Relaxed structures from a DFT study of these cases:
- a Si vacancy with added 2 H near the interface of Si3N4 on Si(001)
- a Si vacancy near the interface of Si3N4 on Si(001)

They can include metastable forms and reference structures, such as a clean host or a free molecule. Learned potentials proposed many of the starting structures, and made any amorphous part.

A periodic cell (H20N72Si162, charge -2), relaxed in r2SCAN:
254
Lattice="11.5491 0 0 0 11.5491 0 0.5542 0.4135 28.1478" pbc="T T T"
N 6.864 3.542 0.026
Si 6.569 8.958 0.043
N 11.405 5.038 0.081
N 6.569 10.646 0.127
H 0.12 5.998 0.27
N 4.04 3.944 0.457
N 4.164 0.233 0.574
Si 9.72 0.469 0.793
Si 9.929 4.573 0.979
Si 9.723 8.476 0.971
Si 2.482 3.474 1.139
Si 5.641 3.813 1.209
Si 2.555 11.533 1.24
Si 2.819 7.747 1.321
Si 5.654 11.428 1.413
Si 5.213 7.851 1.544
Si 9.971 2.387 2.214
Si 2.131 5.684 2.335
Si 9.775 6.407 2.372
Si 5.885 5.824 2.501
Si 9.634 10.221 2.475
Si 5.993 1.938 2.575
Si 2.169 9.656 2.576
Si 2.271 1.826 2.701
Si 5.719 9.695 2.928
Si 8.036 2.194 3.718
Si 0.193 6.082 3.691
Si 0.207 2.179 3.782
Si 7.872 6.074 3.76
Si 0.104 9.912 3.761
Si 3.968 5.797 3.883
Si 7.827 9.875 3.946
Si 4.147 1.959 4.054
Si 3.844 9.76 4.22
Si 0.188 4.142 5.105
Si 7.932 4.112 5.114
Si 0.176 7.952 5.131
Si 0.169 0.257 5.184
Si 7.891 0.303 5.213
Si 7.852 7.911 5.229
Si 4.048 3.958 5.302
Si 3.952 7.725 5.317
Si 4.006 0.151 5.49
Si 9.834 4.107 6.512
Si 9.813 7.887 6.527
Si 9.808 0.226 6.579
Si 2.065 4.068 6.566
Si 6.023 4.07 6.561
Si 2.024 7.876 6.611
Si 5.934 7.869 6.596
Si 2.013 0.235 6.684
Si 6.015 0.221 6.679
Si 9.813 2.197 7.9
Si 9.817 5.999 7.935
Si 9.807 9.806 7.895
Si 2.038 2.188 7.983
Si 5.98 2.183 7.976
Si 2.057 5.969 7.968
Si 5.969 5.97 7.965
Si 2.068 9.8 7.968
Si 5.976 9.79 7.966
Si 4.009 2.197 9.291
Si 7.918 2.2 9.307
Si 11.681 2.2 9.34
Si 4.011 6.003 9.297
Si 7.893 6.006 9.314
Si 11.711 5.992 9.345
Si 4.021 9.811 9.299
Si 7.913 9.773 9.297
Si 11.691 9.78 9.308
Si 4.017 0.225 10.584
Si 7.921 0.208 10.554
Si 11.692 0.201 10.579
Si 4.001 4.108 10.684
Si 7.885 4.121 10.711
Si 11.714 4.115 10.74
Si 4.018 7.9 10.712
Si 7.874 7.89 10.735
Si 11.73 7.895 10.745
Si 2.064 0.233 11.901
Si 5.992 0.244 11.858
Si 5.923 4.178 12.038
Si 9.8 11.697 11.958
Si 9.797 4.098 12.098
Si 2.107 4.178 12.091
Si 9.798 7.805 12.107
Si 2.118 7.923 12.134
Si 5.927 7.916 12.111
Si 2.017 2.144 13.237
Si 6.012 2.156 13.192
Si 9.805 2.076 13.277
Si 9.797 9.78 13.346
Si 5.936 9.969 13.31
Si 2.121 9.962 13.368
Si 5.843 6.02 13.547
Si 9.806 5.932 13.611
Si 2.186 6.041 13.587
H 3.139 2.123 14.204
H 4.897 2.121 14.168
Si 7.875 2.016 14.541
Si 11.704 2.034 14.603
Si 7.859 9.763 14.666
Si 11.716 9.796 14.701
Si 4.051 10.444 14.674
Si 7.78 5.841 14.904
Si 11.8 5.922 14.978
Si 4.029 6.1 15.121
Si 4.121 8.47 15.871
Si 7.833 11.711 15.949
Si 11.651 11.72 16.023
Si 7.824 3.73 16.098
Si 11.782 3.783 16.131
Si 7.759 7.868 16.118
Si 11.856 7.979 16.229
Si 4.018 0.658 16.393
Si 3.997 3.086 16.611
H 9.611 9.783 17.155
Si 9.69 0.687 17.289
Si 9.803 3.167 17.261
Si 9.738 8.289 17.281
Si 5.885 8.526 17.431
Si 2.384 8.685 17.382
Si 6.042 11.646 17.485
Si 1.97 11.751 17.466
Si 6.156 3.061 17.695
Si 1.853 3.156 17.799
N 6.108 10.068 18.244
N 2.081 10.204 18.302
N 2.776 7.42 18.531
N 6.468 1.432 18.559
N 1.469 1.53 18.56
H 6.307 6.537 18.594
N 5.65 7.311 18.664
N 9.808 3.972 18.884
H 11.592 7.146 18.89
H 6.873 10.009 18.927
N 6.662 4.264 18.95
N 1.357 4.438 18.966
N 4.033 5.068 19.44
Si 4.185 6.795 19.364
Si 9.888 11.143 19.42
Si 1.366 7.306 19.521
N 11.1 9.879 19.474
Si 9.802 8.691 19.595
Si 8.235 4.034 19.687
Si 11.338 4.202 19.762
Si 1.216 10.113 19.816
Si 0.686 1.3 20.116
N 8.703 10.039 20.104
Si 5.379 4.25 20.169
Si 2.49 4.858 20.247
Si 6.479 1.638 20.272
N 10.579 0.798 20.375
H 9.963 1.585 20.551
N 1.611 8.692 20.564
N 7.847 2.612 20.684
N 5.131 2.653 20.706
N 0.452 2.873 20.689
N 1.767 6.301 20.799
H 4.005 10.21 20.89
N 1.544 11.486 20.869
N 9.305 7.749 20.994
N 8.399 5.047 21.095
H 6.115 8.623 21.082
N 4.174 7.154 21.165
N 10.965 5.059 21.272
Si 2.59 7.692 21.516
N 6.021 0.532 21.561
H 6.523 5.755 21.567
Si 8.345 9.194 21.592
N 5.793 5.058 21.657
Si 9.608 6.139 21.676
N 3.098 4.347 21.812
N 6.619 9.181 21.771
N 3.993 10.379 21.898
Si 8.294 3.608 22.028
Si 11.248 3.493 22.063
Si 4.89 1.768 22.161
Si 4.302 5.68 22.186
Si 2.648 11.45 22.236
Si 5.706 10.545 22.312
N 3.174 1.549 22.377
N 9.783 2.815 22.438
H 11.603 8.717 22.427
Si 2.51 3.087 22.834
H 11.031 11.57 22.801
N 11.32 7.972 23.052
N 2.428 8.061 23.11
N 0.826 3.034 23.231
N 8.971 9.538 23.229
N 9.302 6.412 23.422
N 7.974 3.814 23.746
N 5.444 2.022 23.824
Si 9.827 8.084 23.821
N 2.112 10.823 23.827
N 10.903 11.523 23.813
N 8.227 0.943 23.869
Si 9.096 2.422 23.935
N 4.234 5.933 23.901
Si 1.115 7.421 23.924
N 6.058 10.806 24.023
N 1.367 5.778 24.081
H 4.45 7.914 24.245
Si 9.238 11.078 24.173
Si 2.678 9.23 24.314
Si 6.59 0.87 24.443
N 3.09 3.518 24.375
H 0.605 5.26 24.506
Si 8.402 5.333 24.487
Si 2.838 5.194 24.728
N 4.309 8.808 24.707
Si 11.98 2.734 24.846
Si 0.81 11.531 24.774
N 7.052 6.306 24.894
Si 5.505 5.636 25.009
N 10.273 2.5 25.104
Si 4.475 2.792 25.067
N 1.413 8.416 25.328
Si 5.561 9.76 25.302
N 1.297 1.48 25.538
N 10.106 8.393 25.553
N 5.247 4.137 25.79
N 11.951 4.082 25.901
N 8.821 10.835 25.856
N 9.129 4.898 26.023
N 11.902 10.705 26.148
N 6.583 1.004 26.191
N 3.932 1.729 26.317
Si 10.314 3.728 26.263
N 6.988 8.841 26.29
Si 11.674 9.028 26.26
Si 6.771 7.077 26.447
Si 8.829 9.223 26.352
N 2.819 5.338 26.473
N 4.754 10.573 26.537
N 5.195 6.52 26.564
Si 2.313 1.719 26.938
Si 5.043 0.632 27.002
H 4.033 10.041 27.005
Si 8.012 11.94 27.028
Si 1.423 4.58 27.15
Si 4.445 5.065 27.061
H 10.279 3.279 27.652
Si 8.591 5.095 27.687
N 7.791 6.59 27.696
Si 12.007 11.076 27.823
N 9.043 1.339 27.892
N 2.063 3.188 27.932
H 2.993 8.349 28.038
N 11.613 9.245 28.03
N 2.046 11.887 27.996
H 7.755 2.987 28.118
H 8.382 7.322 28.079
N 8.85 9.004 28.063

A periodic cell (H20N72Si162, charge -2), relaxed in r2SCAN:
254
Lattice="11.5491 0 0 0 11.5491 0 0.5542 0.4135 28.1478" pbc="T T T"
N 6.861 3.536 0.021
N 11.404 5.032 0.073
Si 6.578 8.952 0.061
N 6.572 10.639 0.125
H 0.138 5.98 0.292
N 4.044 3.938 0.455
N 4.169 0.222 0.569
Si 9.724 0.463 0.798
Si 9.935 4.564 0.988
Si 9.733 8.466 0.978
Si 2.486 3.471 1.145
Si 5.644 3.806 1.215
Si 2.56 11.526 1.244
Si 2.822 7.742 1.322
Si 5.657 11.423 1.418
Si 5.214 7.84 1.548
Si 9.976 2.38 2.22
Si 2.136 5.681 2.34
Si 9.781 6.401 2.375
Si 5.891 5.815 2.507
Si 9.641 10.218 2.474
Si 5.994 1.933 2.577
Si 2.171 9.65 2.577
Si 2.275 1.819 2.701
Si 5.723 9.687 2.929
Si 8.037 2.189 3.716
Si 0.197 6.076 3.696
Si 0.213 2.171 3.784
Si 7.879 6.067 3.763
Si 0.109 9.906 3.762
Si 3.972 5.792 3.887
Si 7.832 9.87 3.943
Si 4.149 1.955 4.056
Si 3.847 9.752 4.221
Si 0.193 4.134 5.106
Si 7.935 4.104 5.115
Si 0.183 7.948 5.135
Si 0.173 0.25 5.185
Si 7.891 0.3 5.209
Si 7.857 7.907 5.23
Si 4.051 3.952 5.307
Si 3.954 7.72 5.324
Si 4.008 0.145 5.49
Si 9.838 4.096 6.51
Si 9.817 7.884 6.526
Si 9.807 0.225 6.574
Si 2.067 4.058 6.57
Si 6.026 4.061 6.565
Si 2.027 7.867 6.622
Si 5.939 7.863 6.598
Si 2.015 0.224 6.686
Si 6.016 0.215 6.679
Si 9.809 2.19 7.902
Si 9.816 5.991 7.925
Si 9.803 9.812 7.885
Si 2.044 2.176 7.985
Si 5.981 2.175 7.98
Si 2.063 5.957 7.974
Si 5.976 5.962 7.964
Si 2.071 9.794 7.976
Si 5.979 9.784 7.965
Si 4.011 2.183 9.297
Si 7.917 2.193 9.315
Si 11.681 2.191 9.337
Si 4.02 5.98 9.3
Si 7.901 5.985 9.31
Si 11.705 5.981 9.334
Si 4.028 9.806 9.304
Si 7.917 9.779 9.293
Si 11.681 9.786 9.302
Si 4.048 0.214 10.599
Si 7.9 0.205 10.569
Si 11.691 0.2 10.59
Si 4.026 4.09 10.695
Si 7.862 4.109 10.723
Si 11.705 4.105 10.733
Si 4.023 7.884 10.702
Si 7.884 7.879 10.709
Si 11.71 7.891 10.721
Si 2.08 0.232 11.894
Si 5.997 0.328 11.914
Si 9.791 11.709 11.96
Si 5.926 4.053 12.084
Si 9.787 4.081 12.091
Si 2.105 4.15 12.064
Si 9.792 7.801 12.104
Si 2.095 7.909 12.089
Si 5.946 7.891 12.085
Si 2.04 2.138 13.248
Si 9.766 2.08 13.301
Si 9.79 9.783 13.338
Si 2.091 9.933 13.33
Si 5.976 9.955 13.251
Si 5.716 2.122 13.392
Si 2.143 6.032 13.533
Si 5.868 5.981 13.492
Si 9.792 5.919 13.6
H 3.255 2.124 14.105
Si 7.76 2.025 14.472
Si 11.701 2.03 14.588
Si 4.062 10.278 14.581
Si 7.856 9.767 14.664
Si 11.708 9.795 14.696
Si 7.768 5.833 14.903
Si 11.786 5.918 14.965
Si 4.013 6.118 14.994
H 4.123 1.831 15.794
Si 4.113 8.382 15.876
Si 7.844 11.744 15.916
Si 11.64 11.725 16.016
Si 7.796 3.707 16.076
Si 11.766 3.778 16.12
Si 7.764 7.864 16.108
Si 11.835 7.973 16.218
Si 4.024 0.427 16.285
H 9.604 9.787 17.173
Si 9.682 0.684 17.287
Si 9.783 3.154 17.266
Si 9.727 8.291 17.285
Si 5.895 8.522 17.408
Si 2.352 8.671 17.357
Si 6.071 11.663 17.443
Si 1.959 11.766 17.438
Si 3.985 4.158 17.498
Si 6.153 3.139 17.739
Si 1.804 3.219 17.834
N 6.099 10.081 18.209
N 2.092 10.211 18.273
N 6.409 1.467 18.539
N 2.762 7.399 18.516
N 1.508 1.559 18.552
H 6.364 6.61 18.71
N 5.639 7.322 18.666
N 9.798 3.972 18.896
H 11.57 7.157 18.897
H 6.871 10.019 18.883
N 6.698 4.305 18.997
N 1.285 4.494 18.983
N 4.013 5.009 19.331
Si 4.174 6.816 19.347
Si 9.901 11.137 19.409
Si 1.35 7.307 19.513
N 11.112 9.871 19.467
Si 9.81 8.682 19.599
Si 8.252 4.039 19.718
Si 11.299 4.21 19.786
Si 1.229 10.119 19.792
Si 0.708 1.306 20.105
N 8.721 10.035 20.114
Si 5.407 4.226 20.189
N 10.604 0.8 20.349
Si 6.475 1.628 20.264
Si 2.421 4.855 20.27
H 9.985 1.584 20.526
N 1.632 8.698 20.538
N 5.136 2.648 20.72
N 7.848 2.599 20.686
N 0.468 2.88 20.689
N 1.744 6.31 20.805
N 1.564 11.487 20.848
H 4.029 10.242 20.867
N 9.307 7.737 20.999
H 6.154 8.664 21.017
N 8.402 5.033 21.134
N 4.148 7.101 21.13
N 10.959 5.048 21.299
N 6.023 0.519 21.549
Si 2.58 7.697 21.509
N 5.772 5.077 21.638
H 6.518 5.758 21.557
Si 8.361 9.189 21.601
Si 9.609 6.135 21.704
N 3.102 4.343 21.788
N 6.631 9.172 21.762
N 4.002 10.366 21.882
Si 8.31 3.579 22.043
Si 11.254 3.475 22.075
Si 4.903 1.75 22.171
Si 4.289 5.673 22.198
Si 2.657 11.438 22.228
Si 5.715 10.531 22.311
N 3.185 1.54 22.369
N 9.795 2.78 22.44
H 11.604 8.738 22.462
Si 2.519 3.072 22.83
H 11.036 11.565 22.801
N 11.325 7.96 23.05
N 2.439 8.055 23.102
N 0.84 3.023 23.232
N 8.981 9.525 23.235
N 9.314 6.403 23.442
N 5.457 2.007 23.825
N 7.989 3.794 23.754
Si 9.837 8.074 23.837
N 2.121 10.813 23.815
N 10.913 11.511 23.814
N 8.237 0.927 23.87
Si 9.11 2.401 23.946
N 4.238 5.929 23.899
Si 1.125 7.413 23.922
N 6.068 10.793 24.017
N 1.379 5.768 24.071
H 4.46 7.902 24.243
Si 9.249 11.065 24.182
Si 2.689 9.223 24.315
Si 6.602 0.854 24.449
N 3.112 3.514 24.356
H 0.617 5.253 24.504
Si 8.411 5.317 24.502
Si 2.844 5.184 24.734
N 4.321 8.8 24.695
Si 0.823 11.523 24.774
Si 11.993 2.724 24.852
N 7.059 6.292 24.891
Si 5.512 5.63 25.013
N 10.289 2.487 25.109
Si 4.487 2.78 25.069
N 1.424 8.409 25.321
Si 5.574 9.746 25.303
N 1.316 1.471 25.531
N 10.117 8.388 25.559
N 5.251 4.131 25.786
N 11.962 4.078 25.895
N 8.829 10.825 25.859
N 9.137 4.88 26.03
N 11.918 10.697 26.146
N 6.59 0.992 26.189
N 3.942 1.72 26.312
Si 10.327 3.716 26.272
N 6.996 8.831 26.281
Si 11.686 9.021 26.266
Si 6.778 7.071 26.448
Si 8.835 9.214 26.36
N 2.826 5.33 26.47
N 4.755 10.565 26.524
N 5.2 6.514 26.558
Si 2.323 1.71 26.943
Si 5.05 0.621 27.004
H 4.054 10.024 27.015
Si 8.02 11.932 27.035
Si 4.451 5.058 27.065
Si 1.428 4.573 27.154
H 10.306 3.264 27.659
Si 8.597 5.083 27.697
N 7.802 6.581 27.688
Si 12.013 11.072 27.827
N 9.053 1.335 27.885
N 2.071 3.18 27.926
H 2.999 8.346 28.037
N 11.619 9.239 28.028
N 2.054 11.88 27.993
H 7.753 2.981 28.118
H 8.384 7.313 28.086
N 8.856 8.996 28.067

A periodic cell (H20N72Si162, charge -1, net moment 1 μB), relaxed in r2SCAN:
254
Lattice="11.5491 0 0 0 11.5491 0 0.5542 0.4135 28.1478" pbc="T T T"
N 6.866 3.53 0.024
Si 6.571 8.95 0.042
N 11.404 5.029 0.096
N 6.563 10.637 0.121
H 0.109 5.991 0.288
N 4.042 3.929 0.463
N 4.159 0.219 0.57
Si 9.718 0.456 0.799
Si 9.926 4.551 0.984
Si 9.729 8.468 0.965
Si 2.484 3.455 1.146
Si 5.644 3.788 1.211
Si 2.551 11.511 1.233
Si 2.815 7.709 1.316
Si 5.646 11.405 1.411
Si 5.212 7.82 1.532
Si 9.968 2.357 2.221
Si 2.127 5.649 2.339
Si 9.771 6.382 2.375
Si 5.883 5.794 2.502
Si 9.634 10.194 2.483
Si 5.992 1.902 2.572
Si 2.162 9.62 2.565
Si 2.268 1.791 2.699
Si 5.711 9.66 2.921
Si 8.032 2.133 3.719
Si 0.185 6.027 3.697
Si 0.202 2.117 3.786
Si 7.87 6.023 3.762
Si 0.1 9.852 3.765
Si 3.965 5.745 3.883
Si 7.819 9.819 3.942
Si 4.145 1.901 4.052
Si 3.835 9.704 4.214
Si 7.919 4.046 5.105
Si 0.18 4.074 5.103
Si 0.165 7.889 5.141
Si 0.161 0.189 5.192
Si 7.883 0.236 5.218
Si 7.84 7.854 5.228
Si 4.042 3.896 5.295
Si 3.943 7.669 5.314
Si 3.999 0.089 5.489
Si 9.818 4.007 6.496
Si 9.794 7.805 6.534
Si 9.798 0.132 6.59
Si 2.057 3.988 6.558
Si 6.013 3.988 6.556
Si 2.018 7.802 6.615
Si 5.924 7.795 6.594
Si 6.005 0.144 6.682
Si 2.007 0.16 6.687
Si 9.79 2.103 7.902
Si 9.787 5.888 7.911
Si 9.785 9.709 7.925
Si 2.03 2.11 7.983
Si 5.967 2.103 7.979
Si 2.049 5.881 7.96
Si 5.96 5.885 7.953
Si 2.06 9.722 7.975
Si 5.964 9.709 7.968
Si 3.996 2.1 9.296
Si 7.898 2.094 9.318
Si 11.663 2.1 9.329
Si 4.007 5.884 9.289
Si 7.876 5.861 9.307
Si 11.68 5.872 9.303
Si 4.015 9.723 9.305
Si 7.879 9.679 9.329
Si 11.687 9.68 9.323
Si 4.028 11.679 10.597
Si 7.87 11.669 10.593
Si 11.671 11.658 10.584
Si 4.006 4 10.7
Si 7.822 3.991 10.743
Si 11.671 4.014 10.716
Si 7.877 7.739 10.706
Si 11.697 7.747 10.714
Si 4.013 7.78 10.684
Si 5.956 0.199 11.945
Si 2.062 11.663 11.884
Si 2.071 4.021 12.048
Si 9.777 11.644 11.961
Si 5.878 3.874 12.133
Si 9.763 4.032 12.085
Si 2.09 7.731 12.074
Si 5.935 7.703 12.062
Si 9.784 7.744 12.103
Si 1.981 2.016 13.23
Si 2.026 9.759 13.249
Si 6.027 9.761 13.179
Si 9.739 2.034 13.276
Si 9.789 9.731 13.346
Si 5.676 1.943 13.505
Si 5.873 5.791 13.54
Si 2.118 5.844 13.577
Si 9.782 5.884 13.594
H 3.129 1.958 14.182
Si 4.056 9.754 14.366
Si 7.771 1.993 14.491
Si 11.655 2.011 14.578
Si 7.854 9.726 14.669
Si 11.71 9.763 14.701
Si 7.789 5.817 14.928
Si 11.754 5.903 14.98
Si 4.01 5.715 15.08
H 4.025 11.039 15.239
Si 4.092 8.071 15.914
Si 7.853 11.722 15.917
Si 11.682 11.723 16.005
Si 7.86 3.708 16.068
Si 11.741 3.781 16.099
Si 7.762 7.862 16.142
Si 4.064 1.199 16.218
Si 11.842 7.972 16.239
Si 4.001 3.541 16.783
H 9.613 9.786 17.125
Si 5.996 0.289 17.345
Si 9.709 0.674 17.269
Si 9.808 3.156 17.284
Si 9.739 8.297 17.301
Si 2.059 0.363 17.371
Si 5.859 8.566 17.392
Si 2.381 8.713 17.356
Si 6.213 3.237 17.705
Si 1.805 3.327 17.79
N 5.883 10.21 18.046
N 2.174 10.317 18.191
N 6.405 1.571 18.507
N 1.545 1.67 18.507
N 2.802 7.48 18.537
N 5.664 7.486 18.751
N 9.822 4.019 18.881
H 6.445 6.85 18.883
H 11.607 7.235 18.91
H 6.458 10.173 18.893
N 6.693 4.381 18.981
N 1.338 4.57 18.972
Si 4.208 6.889 19.411
N 11.171 9.921 19.411
Si 9.947 11.177 19.392
N 4.047 5.158 19.466
Si 1.387 7.389 19.528
Si 9.862 8.735 19.605
Si 8.259 4.1 19.697
Si 1.295 10.203 19.734
Si 11.34 4.276 19.775
Si 0.751 1.387 20.068
N 8.784 10.088 20.116
Si 6.471 1.716 20.243
Si 5.399 4.34 20.2
N 10.651 0.866 20.291
Si 2.488 4.952 20.269
H 10.022 1.64 20.478
N 1.688 8.798 20.521
N 5.141 2.736 20.707
N 7.86 2.658 20.656
N 0.493 2.945 20.672
N 1.77 6.397 20.819
N 1.614 11.57 20.793
H 4.023 10.276 20.869
N 9.331 7.785 20.99
H 6.147 8.687 21.039
N 8.419 5.086 21.113
N 4.19 7.221 21.197
N 10.979 5.102 21.288
N 6.02 0.588 21.52
Si 2.611 7.786 21.519
H 6.54 5.819 21.635
Si 8.378 9.24 21.585
N 5.799 5.131 21.691
Si 9.626 6.182 21.695
N 6.648 9.25 21.726
N 3.096 4.414 21.818
N 4.009 10.424 21.881
Si 8.32 3.63 22.021
Si 11.265 3.52 22.059
Si 4.905 1.822 22.155
Si 4.299 5.743 22.216
Si 2.667 11.502 22.215
Si 5.723 10.597 22.291
N 3.19 1.603 22.361
N 9.803 2.82 22.413
H 11.606 8.784 22.474
Si 2.521 3.135 22.832
H 11.031 11.597 22.797
N 11.323 7.997 23.047
N 2.424 8.114 23.108
N 0.839 3.062 23.225
N 8.98 9.561 23.23
N 9.309 6.441 23.432
N 8 3.83 23.733
N 5.455 2.05 23.821
Si 9.833 8.108 23.829
N 2.115 10.865 23.801
N 10.905 11.544 23.808
N 8.237 0.964 23.865
Si 9.117 2.436 23.921
N 4.229 5.974 23.927
Si 1.123 7.455 23.924
N 6.07 10.837 24.005
N 1.372 5.812 24.094
H 4.445 7.936 24.238
Si 9.242 11.098 24.177
Si 2.685 9.275 24.313
Si 6.601 0.897 24.445
N 3.099 3.55 24.375
H 0.606 5.302 24.524
Si 8.409 5.348 24.491
Si 2.837 5.222 24.749
N 4.317 8.838 24.688
Si 11.997 2.759 24.843
Si 0.812 11.557 24.768
N 7.054 6.315 24.896
Si 5.506 5.654 25.023
N 10.291 2.52 25.089
Si 4.478 2.81 25.069
N 1.424 8.454 25.323
Si 5.574 9.781 25.283
N 1.306 1.5 25.533
N 10.114 8.412 25.553
N 5.25 4.152 25.795
N 11.96 4.102 25.902
N 8.821 10.847 25.855
N 9.132 4.902 26.023
N 11.897 10.729 26.141
N 6.587 1.018 26.192
N 3.936 1.743 26.314
Si 10.323 3.738 26.259
N 6.997 8.847 26.282
Si 11.678 9.05 26.257
Si 8.833 9.235 26.353
N 2.824 5.349 26.493
Si 6.779 7.085 26.453
N 4.759 10.588 26.516
N 5.203 6.529 26.58
Si 2.316 1.724 26.939
Si 5.045 0.642 26.998
H 4.051 10.043 26.99
Si 8.009 11.943 27.032
Si 4.451 5.07 27.075
Si 1.427 4.585 27.163
H 10.284 3.264 27.64
Si 8.59 5.087 27.689
N 7.799 6.588 27.699
Si 12.005 11.084 27.821
N 9.04 1.333 27.903
N 2.062 3.185 27.936
H 2.986 8.302 28.033
N 11.615 9.255 28.023
N 2.045 11.886 27.988
H 7.765 2.977 28.116
H 8.398 7.315 28.08
N 8.855 9.005 28.061
